CsTl3Cd2Ti2O8 (P-4)

CsTl3Cd2Ti2O8 was modelled from K2CdTiO4 (I-4; itself a constructed crystal) by replacing K by Cs, then replacing 75% of the Cs by Tl in an ordered pattern.

We optimised the atoms and lattice with plane-wave HSE06 in VASP, keeping the symmetry. We then ran the hybrid r2SCAN50+SOC (our DFT code) on the result. For comparison we relaxed it with r2SCAN (VASP).

Computing times, on virtual CPUs of a shared AMD EPYC server
Method | k-points | One run
HSE06 (VASP) | 2×2×2 | not given
r2SCAN (VASP) | 4×4×3 | not given
mBJ (VASP) | 4×4×3 | not given
r2SCAN50+SOC (our DFT code) | 2×2×2 | 3.3 min on 4 CPUs
One run is the wall time to compute the 16-atom cell from scratch, at fixed geometry with those k-points, plus any analysis of its bands, orbitals and charges, which differs between methods. Semilocal runs correct the energies, forces and stresses of HSE06 (VASP) for a coarse k-mesh, and a single run's time leaves them out.

A machine-learned potential finds that this structure, once disturbed, distorts and gains at least 32 meV per atom. Optical values are for the mean permittivity over polarisations, from direct transitions, broadened by 0.1 eV or more, and lack excitons, local fields and phonons. They have a k-mesh of their own (6×6×4), which can leave them a few per cent off. For r2SCAN50+SOC they come from the transitions of r2SCAN, all moved by the difference between the direct gaps, which can jump by a few tenths of an eV where that gap changes its k-point or its bands. For HSE06 they come from its own bands, often on a coarser mesh. The onset of absorption is not the band gap. In tests on known crystals, it was typically 23% too low in PBEsol and 8% too low in r2SCAN, but 9% too high with the hybrid HSE06. r2SCAN50 is a global hybrid on r2SCAN. r2SCAN50 typically makes a semiconductor's gap 2.2 eV too wide. The HSE06 k-mesh is coarse, which can put its gap about 0.1 eV off.

The crystal is tetragonal (P-4). Its primitive cell in extended XYZ format, in Å:
16
Lattice="0 -4.2226 4.2226 0 -4.2226 -4.2226 8.5267 0 0" pbc="T T T"
O 5.352 -3.557 2.472
O 1.132 -3.596 -1.785
O 7.438 -5.974 -0.666
O 3.131 -1.785 -0.627
O 1.132 -4.849 1.785
O 5.352 -4.888 -2.472
O 3.131 -6.66 0.627
O 7.438 -2.472 0.666
Tl 0.068 0 0
Tl 4.196 -4.223 0
Tl 2.132 -2.111 2.111
Cs 6.395 -2.111 -2.111
Ti 2.132 -2.111 -2.111
Ti 6.395 -2.111 2.111
Cd 4.235 0 0
Cd 0.029 -4.223 0

Property | HSE06 | r2SCAN | r2SCAN50+SOC
Band gap (eV) | 3.50 | 2.72 | 5.94
Formation energy (eV/atom) | −1.798 | −1.926 | n/a
Volume per atom (Å³) | 19.00 | 18.59 | n/a
Onset of strong absorption (10 per μm), in eV | 3.85 | 3.16 | 6.16

In HSE06 the gap is indirect; the valence edge is mainly O p and Tl s.

At 0 K, PBEsol in the program VASP finds it unstable, with imaginary vibration at the zone centre (down to 77i cm⁻¹).